Relaxed structures: P4/nmm BiOBr(001) on F-43m BeTe(110)

3 cells of BiOBr(001) on 2 of BeTe(110), with [100] along [1-10]; the film is strained by +1.7% and −4.1% in the plane and +2.1% along its normal. The learned potential PET-MAD placed the film on the substrate, for up to three pairs of terminations. DFT then relaxed up to 6 Å on each side of the interface, with the rest of the substrate held and the rest of the film rigid, and the same atoms of each slab alone.

The interface (20 Be, 18 Bi, 18 Br, 18 O and 20 Te atoms), relaxed in r2SCAN+rVV10:
94
Lattice="3.9915 0 0 0 11.2897 0 0 0 57.6" pbc="T T F"
Te 0.005 1.301 6.995
Te 0.005 6.946 6.995
Be 2.001 2.413 7.636
Be 2.001 8.058 7.636
Be 0.002 0.013 9.077
Be 0.002 5.658 9.077
Te 1.998 4.237 9.159
Te 1.998 9.882 9.159
Te 0.002 1.399 11.124
Te 0.002 7.044 11.124
Be 1.998 2.812 11.15
Be 1.998 8.457 11.15
Be 0 0 13.12
Te 1.996 4.234 13.12
Be 0 5.645 13.12
Te 1.996 9.879 13.12
Te 0 1.411 15.116
Be 1.996 2.822 15.116
Te 0 7.056 15.116
Be 1.996 8.467 15.116
Be 0 0 17.112
Te 1.996 4.234 17.112
Be 0 5.645 17.112
Te 1.996 9.879 17.112
Te 0 1.411 19.108
Be 1.996 2.822 19.108
Te 0 7.056 19.108
Be 1.996 8.467 19.108
Be 3.989 0.006 21.093
Te 1.993 4.214 21.114
Be 3.989 5.629 21.079
Te 1.993 9.879 21.102
Te 3.986 1.42 23.11
Te 3.986 7.068 23.059
Be 1.99 8.473 23.116
Be 1.991 2.841 23.168
Be 3.984 5.305 24.636
Be 3.984 10.875 24.619
Te 1.988 4.173 25.23
Te 1.989 9.73 25.206
Br 3.973 6.748 28.229
Br 3.974 2.95 28.336
Br 3.974 10.548 28.352
Bi 1.976 1.11 29.919
Bi 1.976 4.865 29.88
Bi 1.976 8.631 29.883
O 3.973 1.108 31.149
O 3.972 4.875 31.099
O 3.972 8.623 31.1
O 1.977 3.003 31.199
O 1.977 6.749 31.172
O 1.977 10.496 31.197
Bi 3.972 2.996 32.423
Bi 3.972 6.749 32.401
Bi 3.972 10.506 32.421
Br 1.977 1.105 33.99
Br 1.977 4.869 33.99
Br 1.977 8.632 33.99
Br 3.971 2.986 36.616
Br 3.971 6.749 36.616
Br 3.971 10.512 36.616
Bi 1.974 1.105 38.193
Bi 1.974 4.868 38.193
Bi 1.974 8.631 38.193
O 3.97 1.106 39.432
O 3.97 4.869 39.432
O 3.97 8.632 39.432
O 1.977 2.986 39.495
O 1.977 6.75 39.495
O 1.977 10.513 39.495
Bi 3.973 2.987 40.733
Bi 3.973 6.75 40.733
Bi 3.973 10.513 40.733
Br 1.977 1.105 42.311
Br 1.977 4.869 42.311
Br 1.977 8.632 42.311
Br 3.971 2.986 44.937
Br 3.971 6.749 44.937
Br 3.971 10.512 44.937
Bi 1.972 1.107 46.501
Bi 1.972 4.87 46.501
Bi 1.972 8.633 46.501
O 3.969 1.107 47.733
O 3.969 4.87 47.733
O 3.969 8.634 47.733
O 1.973 2.988 47.803
O 1.973 6.751 47.803
O 1.973 10.514 47.803
Bi 3.966 2.986 49.029
Bi 3.966 6.75 49.029
Bi 3.966 10.513 49.029
Br 1.972 1.108 50.641
Br 1.972 4.871 50.641
Br 1.972 8.634 50.641

The strained slab of P4/nmm BiOBr(001) alone (18 Bi, 18 Br and 18 O atoms), relaxed in r2SCAN+rVV10:
54
Lattice="3.9915 0 0 0 11.2897 0 0 0 35.84" pbc="T T F"
Br 3.972 2.988 6.745
Br 3.972 6.752 6.745
Br 3.972 10.515 6.744
Bi 1.976 1.105 8.349
Bi 1.976 4.869 8.349
Bi 1.975 8.633 8.349
O 3.972 1.105 9.573
O 1.975 2.988 9.646
O 3.972 4.868 9.572
O 1.976 6.752 9.646
O 3.971 8.632 9.572
O 1.976 10.514 9.647
Bi 3.971 2.987 10.87
Bi 3.971 6.75 10.869
Bi 3.972 10.514 10.87
Br 1.976 1.105 12.445
Br 1.976 4.868 12.445
Br 1.976 8.631 12.445
Br 3.97 2.985 15.071
Br 3.97 6.749 15.071
Br 3.97 10.512 15.071
Bi 1.974 1.104 16.649
Bi 1.974 4.867 16.649
Bi 1.974 8.631 16.649
O 3.97 1.105 17.887
O 3.97 4.869 17.887
O 3.97 8.632 17.887
O 1.977 2.986 17.95
O 1.977 6.749 17.95
O 1.977 10.512 17.95
Bi 3.972 2.986 19.188
Bi 3.972 6.75 19.188
Bi 3.972 10.513 19.188
Br 1.976 1.105 20.767
Br 1.976 4.868 20.767
Br 1.976 8.631 20.767
Br 3.97 2.985 23.392
Br 3.97 6.749 23.392
Br 3.97 10.512 23.392
Bi 1.972 1.106 24.957
Bi 1.972 4.87 24.957
Bi 1.972 8.633 24.957
O 3.968 1.107 26.189
O 3.968 4.87 26.189
O 3.968 8.633 26.189
O 1.973 2.987 26.258
O 1.973 6.75 26.258
O 1.973 10.514 26.258
Bi 3.966 2.986 27.485
Bi 3.966 6.749 27.485
Bi 3.966 10.513 27.485
Br 1.971 1.107 29.097
Br 1.971 4.87 29.097
Br 1.971 8.634 29.097
